Relaxed surfaces of NaAl3Ge (P4/nmm)

Miller indices refer to the conventional cell with roughly a = 4.1 Å, c = 11.4 Å. A slab's termination, or an adsorbate's site, needn't be the most stable one. Unless it was free, the lattice is the bulk crystal's, which may come from another functional.

A (001) slab (6 Al, 2 Ge and 2 Na atoms), relaxed in r2SCAN+rVV10:
10
Lattice="4.0048 0 0 0 4.0048 0 0 0 24.4289" pbc="T T F"
Na 3.004 3.004 7.432
Ge 1.001 1.001 8.46
Al 3.004 1.001 10.152
Al 1.001 3.004 10.152
Al 3.004 3.004 12.106
Al 1.001 1.001 12.323
Al 3.004 1.001 14.277
Al 1.001 3.004 14.277
Ge 3.004 3.004 15.969
Na 1.001 1.001 16.997

A (223) slab (48 Al, 16 Ge and 16 Na atoms), relaxed in r2SCAN+rVV10:
80
Lattice="5.6636 0 0 2.8318 24.8415 0 0 0 25.3911" pbc="T T F"
Na 5.664 8.445 7.24
Al 1.418 0.798 7.45
Al 4.245 0.798 7.45
Ge 2.832 14.749 7.81
Na 5.664 15.783 7.882
Al 5.664 23.356 8.091
Al 2.832 23.472 8.249
Ge 2.832 8.654 8.254
Na 2.832 17.93 8.64
Al 4.184 21.068 8.595
Al 7.143 21.068 8.595
Al 4.251 13.026 8.891
Al 7.076 13.026 8.891
Ge 5.664 18.991 9.149
Ge 2.832 2.204 9.212
Na 5.664 3.179 9.469
Al 5.664 10.698 9.618
Al 2.832 10.816 9.598
Al 1.457 0.137 10.103
Al 4.207 0.137 10.103
Na 2.832 5.228 10.093
Al 1.341 8.269 10.226
Al 4.322 8.269 10.226
Ge 5.664 6.092 10.683
Al 2.832 22.377 10.69
Al 5.664 22.586 10.693
Ge 5.664 14.068 10.798
Na 2.832 15.042 10.98
Al 4.251 20.01 11.143
Al 7.076 20.01 11.143
Na 5.664 16.967 11.471
Al 1.415 12.051 11.605
Al 4.249 12.051 11.605
Ge 2.832 17.946 11.849
Ge 5.664 1.143 12.005
Al 2.832 9.506 12.194
Al 5.664 9.722 12.254
Na 2.832 2.123 12.355
Al 1.413 7.077 12.69
Al 4.251 7.077 12.69
Al 4.251 23.891 12.701
Al 7.076 23.891 12.701
Na 5.664 4.003 13.036
Al 5.664 21.245 13.137
Al 2.832 21.461 13.197
Ge 2.832 4.983 13.386
Ge 2.832 13.021 13.542
Al 4.249 18.916 13.786
Al 7.078 18.916 13.786
Na 5.664 14.001 13.92
Al 1.412 10.957 14.248
Al 4.251 10.957 14.248
Na 2.832 15.925 14.411
Ge 5.664 16.9 14.593
Ge 2.832 0.034 14.708
Al 5.664 8.382 14.698
Al 2.832 8.591 14.701
Al 4.322 22.699 15.165
Al 7.005 22.699 15.165
Na 5.664 0.898 15.298
Al 1.375 5.989 15.289
Al 4.289 5.989 15.289
Al 2.832 20.152 15.793
Al 5.664 20.269 15.773
Na 2.832 2.947 15.923
Ge 5.664 3.922 16.179
Ge 5.664 11.976 16.242
Al 4.251 17.941 16.5
Al 7.076 17.941 16.5
Al 1.48 9.899 16.796
Al 4.184 9.899 16.796
Na 2.832 13.037 16.751
Al 2.832 7.496 17.142
Ge 2.832 22.314 17.137
Al 5.664 7.612 17.3
Na 5.664 15.185 17.51
Ge 2.832 16.219 17.581
Al 1.414 5.328 17.941
Al 4.25 5.328 17.941
Na 5.664 22.522 18.151

A (102) slab (24 Al, 8 Ge and 8 Na atoms), relaxed in r2SCAN+rVV10:
40
Lattice="4.0048 0 0 0 14.1557 0 0 0 27.5444" pbc="T T F"
Na 3.004 2.146 7.375
Al 3.004 12.769 7.554
Ge 1.001 0 8.091
Al 3.004 10.273 8.351
Al 3.004 7.613 8.834
Ge 3.004 5.037 8.982
Al 1.001 11.893 9.357
Al 1.001 9.085 9.886
Na 1.001 2.975 10.081
Al 1.001 6.271 10.125
Na 3.004 0.031 10.589
Al 3.004 10.866 11.038
Al 3.004 8.06 11.54
Al 3.004 5.17 11.691
Ge 1.001 12.227 11.903
Ge 3.004 2.636 12.333
Al 1.001 9.681 12.605
Al 1.001 6.697 12.904
Al 1.001 3.992 13.303
Na 1.001 0.609 13.421
Na 3.004 11.841 14.123
Al 3.004 8.458 14.242
Al 3.004 5.752 14.641
Al 3.004 2.769 14.94
Ge 1.001 9.814 15.212
Ge 3.004 0.222 15.641
Al 1.001 7.28 15.854
Al 1.001 4.39 16.004
Al 1.001 1.583 16.506
Na 1.001 12.419 16.955
Al 3.004 6.179 17.419
Na 3.004 9.475 17.463
Al 3.004 3.365 17.658
Al 3.004 0.557 18.188
Ge 1.001 7.413 18.562
Al 1.001 4.837 18.71
Al 1.001 2.177 19.194
Ge 3.004 12.45 19.454
Al 1.001 13.837 19.991
Na 1.001 10.304 20.17

A (113) slab (30 Al, 10 Ge and 10 Na atoms), relaxed in r2SCAN+rVV10:
50
Lattice="5.6636 0 0 2.8318 14.4362 0 0 0 25.0537" pbc="T T F"
Na 5.664 5.148 7.124
Ge 2.832 0.188 7.647
Ge 2.832 5.834 7.845
Al 4.282 7.98 7.932
Al 7.045 7.98 7.932
Na 5.664 1.154 8.13
Al 2.832 10.292 8.091
Al 4.218 12.681 8.177
Al 7.109 12.681 8.177
Al 5.664 10.349 8.251
Na 2.832 3.067 9.313
Ge 5.664 4.02 10.107
Al 1.445 6.208 10.093
Al 4.219 6.208 10.093
Al 5.664 8.562 10.341
Ge 2.832 13.304 10.321
Al 2.832 8.755 10.391
Al 4.245 11.137 10.543
Al 7.082 11.137 10.543
Na 5.664 14.164 10.76
Na 5.664 1.44 11.795
Al 1.417 4.458 12.304
Al 4.247 4.458 12.304
Ge 2.832 2.258 12.386
Al 2.832 6.873 12.429
Al 5.664 7.002 12.624
Ge 5.664 11.616 12.668
Al 4.249 9.416 12.75
Al 7.078 9.416 12.75
Na 2.832 12.434 13.259
Na 5.664 14.146 14.293
Al 1.413 2.737 14.511
Al 4.25 2.737 14.511
Ge 5.664 0.571 14.733
Al 5.664 5.119 14.663
Al 2.832 5.312 14.713
Ge 2.832 9.854 14.946
Al 4.276 7.667 14.96
Al 7.051 7.667 14.96
Na 5.664 10.807 15.741
Al 2.832 3.525 16.803
Al 1.386 1.194 16.876
Al 4.277 1.194 16.876
Na 2.832 12.721 16.924
Al 5.664 3.582 16.962
Al 1.45 5.894 17.122
Al 4.214 5.894 17.122
Ge 5.664 8.04 17.209
Ge 5.664 13.686 17.407
Na 2.832 8.726 17.93

A (112) slab (30 Al, 10 Ge and 10 Na atoms), relaxed in r2SCAN+rVV10:
50
Lattice="5.6636 0 0 0 12.9734 0 0 0 26.8468" pbc="T T F"
Ge 0 2.35 7.231
Na 2.832 3.414 7.411
Al 1.446 0.524 8.083
Al 4.218 0.524 8.083
Na 0 5.637 8.434
Al 2.832 11.1 8.419
Al 0 11.192 8.555
Al 1.371 8.774 8.683
Al 4.292 8.774 8.683
Ge 2.832 6.653 9.001
Ge 2.832 1.539 10.068
Na 0 2.513 10.352
Al 1.422 12.399 10.664
Al 4.241 12.399 10.664
Al 0 9.818 10.941
Al 2.832 10.013 10.955
Na 2.832 4.4 11.13
Al 1.443 7.467 11.159
Al 4.221 7.467 11.159
Ge 0 5.352 11.654
Ge 0 0.29 12.648
Na 2.832 1.224 13.077
Al 1.416 11.105 13.141
Al 4.247 11.105 13.141
Al 2.832 8.562 13.34
Al 0 8.731 13.506
Al 1.416 6.188 13.706
Al 4.248 6.188 13.706
Na 0 3.096 13.77
Ge 2.832 4.03 14.199
Ge 2.832 11.941 15.193
Al 1.389 9.826 15.688
Al 4.275 9.826 15.688
Na 0 12.893 15.717
Al 0 7.28 15.892
Al 2.832 7.475 15.905
Al 1.41 4.894 16.183
Al 4.254 4.894 16.183
Na 2.832 1.806 16.494
Ge 0 2.78 16.779
Ge 0 10.64 17.846
Al 1.461 8.519 18.164
Al 4.203 8.519 18.164
Al 2.832 6.101 18.292
Al 0 6.193 18.428
Na 2.832 11.656 18.413
Al 1.386 3.796 18.764
Al 4.278 3.796 18.764
Na 0 0.905 19.436
Ge 2.832 1.97 19.616

A (212) slab (36 Al, 12 Ge and 12 Na atoms), relaxed in r2SCAN+rVV10:
60
Lattice="8.9549 0 0 1.791 12.2091 0 0 0 24.745" pbc="T T F"
Ge 7.667 3.148 7.454
Al 8.493 10.965 7.525
Na 1.068 5.111 7.595
Al 4.905 0.781 7.731
Al 3.158 2.8 7.995
Na 4.03 8.236 8.02
Al 2.175 11.232 8.3
Ge 6.729 9.466 8.615
Al 7.523 1.001 8.753
Al 5.639 3.278 8.908
Ge 3.871 5.163 8.963
Al 4.868 11.263 8.96
Al 1.357 1.395 9.36
Na 6.693 6.388 9.401
Al 8.494 3.547 9.822
Na 9.33 8.72 9.852
Al 7.539 11.499 10.035
Al 3.984 1.443 10.299
Ge 3.046 9.964 10.432
Al 2.196 3.885 10.49
Ge 9.366 5.788 10.778
Al 10.272 11.85 10.883
Al 6.677 2.035 11.174
Al 4.877 4.217 11.312
Na 3.102 7.042 11.302
Na 5.802 9.274 11.587
Al 4.004 12.076 11.678
Al 0.492 2.041 11.982
Al 7.601 4.478 12.202
Ge 8.498 10.574 12.255
Al 4.936 0.251 12.543
Ge 5.83 6.364 12.489
Al 3.09 2.688 12.763
Al 1.369 4.862 13.066
Na 8.526 7.664 13.157
Al 7.66 0.512 13.433
Na 2.271 9.896 13.443
Al 5.86 2.694 13.571
Al 4.056 5.088 13.862
Ge 4.962 11.15 13.967
Al 1.386 0.844 14.255
Ge 2.327 6.974 14.313
Al 8.553 3.286 14.446
Al 6.788 5.439 14.71
Al 4.043 1.182 14.923
Na 4.998 8.218 14.893
Na 7.635 10.55 15.344
Al 2.225 3.334 15.385
Al 6.898 1.451 15.837
Al 9.46 5.675 15.785
Ge 10.457 11.775 15.782
Al 5.014 3.728 15.992
Ge 7.599 7.472 16.13
Al 3.198 5.706 16.445
Al 0.424 1.929 16.75
Na 1.343 8.702 16.725
Al 7.632 3.948 17.014
Na 4.305 11.827 17.15
Al 5.835 5.973 17.22
Ge 4.87 1.581 17.291

A (322) slab (60 Al, 20 Ge and 20 Na atoms), relaxed in r2SCAN+rVV10:
100
Lattice="12.3398 0 0 3.8991 13.9029 0 0 0 25.5095" pbc="T T F"
Na 9.799 3.269 6.852
Ge 9.479 0.184 7.278
Al 1.518 0.806 7.316
Al 14.953 10.405 7.648
Ge 5.126 9.646 7.718
Na 6.151 6.677 7.86
Al 11.546 6.754 7.998
Al 2.224 3.238 8.108
Al 15.636 13.343 8.106
Al 12.453 9.391 8.209
Na 7.118 12.08 8.272
Ge 9.209 5.881 8.468
Na 8.937 8.789 8.56
Al 12.972 12.09 8.715
Al 2.909 5.712 8.763
Al 12.147 2.251 8.897
Al 3.596 8.246 9.154
Ge 10.656 11.068 9.207
Ge 3.312 1.142 9.268
Na 6.394 0.23 9.374
Al 12.769 4.808 9.446
Al 9.65 1.223 9.534
Al 4.273 11.231 9.571
Al 10.113 3.894 9.908
Al 13.377 7.451 9.892
Al 1.11 0.056 10.113
Na 4.968 3.444 10.065
Al 14.175 10.097 10.344
Ge 7.866 2.703 10.62
Ge 4.613 6.328 10.637
Al 10.707 6.526 10.57
Al 1.797 2.668 10.813
Al 11.412 9.204 10.897
Al 14.607 12.895 10.882
Na 7.503 5.676 11.059
Na 6.164 8.903 11.092
Al 2.296 5.384 11.435
Al 12.068 11.871 11.365
Al 11.599 1.679 11.491
Ge 5.875 11.893 11.457
Ge 9.095 8.148 11.751
Na 8.807 11.13 11.785
Al 2.976 8.042 11.854
Al 8.767 0.685 12.023
Al 11.894 4.448 11.992
Na 3.605 0.427 12.258
Al 3.638 10.793 12.288
Al 9.351 3.433 12.635
Al 12.765 7.102 12.623
Ge 10.413 13.507 12.66
Ge 3.226 3.432 12.85
Al 13.214 9.837 12.886
Al 4.289 13.506 12.875
Al 10.001 6.146 13.222
Na 6.135 2.61 13.251
Al 0.973 2.351 13.486
Al 14.085 12.491 13.517
Na 4.832 5.81 13.724
Al 10.664 8.897 13.655
Ge 4.544 8.792 13.758
Al 10.481 1.357 14.019
Ge 7.765 5.046 14.053
Al 1.571 5.068 14.144
Al 11.343 11.555 14.074
Na 7.475 8.036 14.418
Na 6.136 11.263 14.451
Al 11.372 4.044 14.628
Al 2.228 7.735 14.613
Al 7.944 0.368 14.696
Ge 1.874 0.333 14.889
Al 2.932 10.413 14.939
Ge 9.026 10.612 14.873
Al 11.804 6.842 15.166
Al 8.63 2.98 15.396
Na 8.672 13.495 15.444
Al 12.602 9.489 15.617
Al 15.866 13.045 15.601
Al 9.367 5.708 15.939
Al 12.43 1.813 15.975
Na 3.347 2.806 16.136
Al 13.211 12.131 16.063
Ge 6.428 1.895 16.241
Ge 2.984 5.871 16.302
Al 10.043 8.694 16.356
Al 9.933 0.785 16.613
Al 10.731 11.227 16.746
Al 13.007 4.849 16.794
Na 4.703 8.15 16.949
Ge 4.43 11.058 17.041
Na 6.521 4.859 17.237
Al 13.526 7.548 17.301
Al 10.343 3.597 17.404
Al 11.415 13.702 17.401
Al 14.433 10.185 17.512
Na 7.488 10.262 17.65
Ge 8.513 7.293 17.792
Al 11.027 6.534 17.862
Al 8.222 2.23 18.194
Ge 12.601 2.852 18.231
Na 3.84 13.67 18.658

A (111) slab (24 Al, 8 Ge and 8 Na atoms), relaxed in r2SCAN+rVV10 with the first 18 atoms held:
40
Lattice="5.6636 0 0 2.8318 12.0104 0 0 0 25.8767" pbc="T T F"
Ge 2.832 2.626 11.067
Al 4.248 8.681 11.079
Al 7.079 8.681 11.079
Na 5.664 3.668 11.319
Na 2.832 5.672 11.806
Al 1.416 0.659 12.046
Al 4.248 0.659 12.046
Ge 5.664 6.713 12.058
Al 2.832 10.241 12.914
Al 5.664 10.442 12.963
Ge 5.664 1.959 13.819
Al 4.248 8.013 13.83
Al 7.079 8.013 13.83
Na 2.832 3 14.071
Na 5.664 5.005 14.558
Ge 2.832 6.046 14.81
Al 4.248 12.002 14.798
Al 7.079 12.002 14.798
Ge 5.664 2.035 7.484
Al 2.832 11.512 7.575
Na 2.832 3.482 7.734
Al 4.284 9.459 8.331
Al 7.044 9.459 8.331
Na 5.664 6.503 8.859
Ge 2.832 7.446 9.133
Al 1.464 1.172 9.382
Al 4.199 1.172 9.382
Al 5.664 10.944 10.209
Al 2.832 11.021 10.329
Al 5.664 9.661 15.547
Al 2.832 9.738 15.667
Al 4.199 7.5 16.495
Al 7.128 7.5 16.495
Ge 2.832 1.226 16.744
Na 5.664 2.169 17.018
Al 4.212 11.224 17.545
Al 7.115 11.224 17.545
Na 2.832 5.19 18.143
Al 5.664 9.171 18.301
Ge 5.664 6.637 18.393

A (311) slab (54 Al, 18 Ge and 18 Na atoms), relaxed in r2SCAN+rVV10:
90
Lattice="12.3398 0 0 3.8991 12.049 0 0 0 25.9287" pbc="T T F"
Na 13.259 10.044 6.48
Ge 10.67 2.649 7.298
Al 2.84 3.22 7.567
Al 4.653 9.079 7.676
Al 0.646 1.901 7.93
Al 14.624 7.862 8.114
Na 4.848 0.424 8.193
Ge 5.809 6.859 8.187
Na 8.968 5.578 8.28
Al 10.039 0.48 8.383
Al 12.244 6.746 8.41
Ge 11.667 11.463 8.63
Al 3.7 5.506 8.684
Al 5.307 11.523 8.788
Al 13.367 4.441 9.21
Al 15.206 10.285 9.316
Ge 4.622 3.155 9.469
Na 7.546 8.832 9.512
Al 12.59 9.234 9.54
Na 7.533 2.212 9.676
Al 10.87 3.13 9.754
Ge 10.437 7.799 9.936
Al 2.392 1.947 10.051
Al 4.289 7.896 10.089
Al 11.89 0.697 10.544
Al 14.142 6.747 10.526
Ge 7.091 11.608 10.71
Na 6.244 5.331 10.84
Al 13.158 11.635 10.818
Al 11.415 5.587 10.882
Na 10.034 10.667 11.064
Al 3.063 4.379 11.225
Ge 9.127 4.287 11.266
Al 4.838 10.387 11.327
Al 12.864 3.185 11.722
Al 14.449 9.293 11.723
Al 9.999 1.986 12.13
Ge 5.832 8.112 12.125
Al 12.02 8.076 12.051
Na 4.89 1.738 12.171
Na 8.789 7.105 12.428
Al 1.644 0.784 12.547
Ge 7.756 0.774 12.558
Al 3.611 6.837 12.604
Al 13.236 5.708 12.926
Al 15.342 11.665 13.002
Al 12.628 10.536 13.325
Al 10.696 4.541 13.381
Ge 4.584 4.551 13.371
Na 7.45 10.269 13.501
Al 2.341 3.339 13.799
Na 7.45 3.586 13.757
Ge 10.407 9.262 13.804
Al 4.218 9.297 13.877
Al 11.815 2.139 14.206
Al 14.129 8.081 14.206
Al 11.401 6.986 14.602
Al 9.277 0.945 14.704
Ge 3.213 1.037 14.662
Na 6.205 6.707 14.865
Al 4.824 11.786 15.046
Al 3.081 5.738 15.111
Na 9.995 12.042 15.088
Ge 9.148 5.765 15.219
Al 12.79 4.628 15.385
Al 14.437 10.627 15.403
Al 11.949 9.477 15.84
Al 9.947 3.377 15.877
Ge 5.801 9.574 15.992
Al 1.469 2.194 16.174
Na 4.807 3.112 16.253
Al 3.649 8.139 16.388
Na 8.693 8.541 16.417
Ge 7.718 2.17 16.46
Al 13.373 7.088 16.613
Al 11.313 0.884 16.718
Al 10.932 5.85 17.141
Al 12.539 11.867 17.245
Ge 4.572 5.911 17.299
Al 2.301 4.844 17.546
Al 3.995 10.628 17.519
Na 7.271 11.795 17.649
Na 7.492 4.9 17.735
Ge 10.43 10.514 17.742
Al 13.955 9.512 17.815
Al 11.694 3.423 17.999
Al 11.586 8.294 18.252
Al 9.5 2.105 18.362
Ge 1.67 2.676 18.631
Na 2.98 7.329 19.449

A (214) slab (42 Al, 14 Ge and 14 Na atoms), relaxed in r2SCAN+rVV10:
70
Lattice="8.9549 0 0 3.582 13.695 0 0 0 25.8207" pbc="T T F"
Na 11.441 11.977 7.164
Ge 5.061 13.422 7.371
Al 8.694 1.472 7.538
Al 9.544 3.875 8.257
Al 2.347 1.761 8.473
Na 7.64 12.741 8.643
Al 10.422 6.367 8.698
Ge 6.728 0.566 8.841
Ge 11.173 8.816 8.794
Na 4.997 10.237 8.879
Al 3.269 4.373 8.952
Al 4.919 2.264 9.197
Al 4.125 6.998 9.225
Al 5.862 4.784 9.779
Al 6.681 7.447 9.929
Al 7.646 2.69 9.961
Al 8.49 5.399 10.35
Ge 7.605 9.871 10.36
Na 4.015 13.564 10.358
Na 10.263 11.315 10.515
Al 9.378 8.015 10.606
Al 1.389 3.074 10.79
Ge 3.184 1.201 10.868
Al 2.277 5.667 11.216
Al 3.078 8.463 11.307
Al 4.076 3.534 11.558
Al 4.906 6.361 11.831
Ge 3.987 10.846 11.82
Na 5.877 0.809 11.981
Al 5.791 8.984 12.057
Na 6.692 12.228 12.117
Al 6.753 4.047 12.302
Ge 8.51 2.164 12.368
Al 7.624 6.695 12.633
Al 8.491 9.496 12.832
Al 9.419 4.557 12.989
Al 10.286 7.358 13.188
Al 11.157 10.006 13.518
Ge 9.4 11.889 13.452
Na 2.263 1.825 13.703
Al 3.164 5.069 13.763
Na 12.032 13.244 13.84
Ge 4.968 3.207 14
Al 4.049 7.692 13.99
Al 4.879 10.519 14.263
Al 5.877 5.59 14.513
Al 6.678 8.386 14.605
Al 7.566 10.979 15.03
Ge 5.77 12.852 14.953
Al 8.532 6.038 15.215
Na 7.646 2.738 15.305
Na 4.94 0.489 15.463
Ge 1.35 4.182 15.461
Al 9.42 8.654 15.471
Al 2.274 6.606 15.892
Al 10.263 11.363 15.859
Al 3.093 9.27 16.042
Al 4.83 7.055 16.595
Al 4.036 11.789 16.624
Na 3.958 3.816 16.942
Al 5.686 9.68 16.869
Ge 6.737 5.237 17.027
Ge 11.181 13.487 16.979
Al 7.488 7.686 17.122
Na 1.315 1.312 17.177
Al 6.608 12.292 17.348
Al 8.366 10.178 17.564
Al 9.216 12.581 18.283
Ge 3.894 0.631 18.45
Na 6.469 2.076 18.656

A (223) slab (48 Al, 16 Ge and 16 Na atoms), relaxed in r2SCAN+rVV10 with the first 34 atoms held:
80
Lattice="5.6636 0 0 2.8318 24.8415 0 0 0 25.5719" pbc="T T F"
Al 1.416 8.071 10.754
Al 4.248 8.071 10.754
Al 4.248 24.833 10.827
Al 7.079 24.833 10.827
Na 2.832 5.001 11.143
Ge 5.664 13.992 11.402
Al 2.832 22.323 11.42
Ge 5.664 6.007 11.509
Al 5.664 22.518 11.491
Na 2.832 14.999 11.768
Al 4.248 20.008 12.084
Al 7.079 20.008 12.084
Al 1.416 11.928 12.157
Al 4.248 11.928 12.157
Na 5.664 16.937 12.473
Ge 5.664 1.087 12.732
Al 2.832 9.418 12.751
Al 5.664 9.613 12.821
Ge 2.832 17.944 12.84
Na 2.832 2.094 13.098
Al 1.416 7.103 13.415
Al 4.248 7.103 13.415
Al 4.248 23.865 13.488
Al 7.079 23.865 13.488
Na 5.664 4.032 13.804
Ge 2.832 13.024 14.063
Al 5.664 21.355 14.081
Ge 2.832 5.039 14.17
Al 2.832 21.549 14.152
Na 5.664 14.03 14.429
Al 4.248 19.039 14.745
Al 7.079 19.039 14.745
Al 1.416 10.96 14.818
Al 4.248 10.96 14.818
Ge 5.664 2.634 7.199
Na 2.832 3.732 7.35
Al 2.832 11.213 7.585
Ge 2.832 13.736 7.768
Al 1.378 9.088 8.11
Al 4.285 9.088 8.11
Al 1.451 0.881 8.19
Al 4.212 0.881 8.19
Na 5.664 5.92 8.222
Na 5.664 15.228 8.253
Ge 2.832 7.016 8.709
Al 5.664 23.334 8.818
Al 2.832 23.428 8.858
Al 4.217 21.047 9.43
Al 7.11 21.047 9.43
Al 4.305 12.707 9.565
Al 7.022 12.707 9.565
Na 2.832 18.104 9.647
Ge 5.664 18.955 10.045
Ge 2.832 2.063 10.086
Al 5.664 10.399 10.121
Na 5.664 3.067 10.318
Al 2.832 10.455 10.269
Al 5.664 8.575 15.303
Na 2.832 15.963 15.254
Ge 2.832 0.075 15.527
Al 2.832 8.632 15.451
Ge 5.664 16.968 15.486
Na 5.664 0.927 15.925
Al 1.473 6.323 16.007
Al 4.191 6.323 16.007
Al 4.217 22.825 16.142
Al 7.11 22.825 16.142
Al 2.832 20.444 16.714
Al 5.664 20.539 16.754
Ge 5.664 12.015 16.863
Na 2.832 3.803 17.319
Na 2.832 13.111 17.35
Al 4.283 18.15 17.382
Al 7.044 18.15 17.382
Al 1.453 9.943 17.462
Al 4.21 9.943 17.462
Ge 5.664 5.295 17.804
Al 5.664 7.818 17.987
Na 5.664 15.298 18.222
Ge 2.832 16.397 18.373
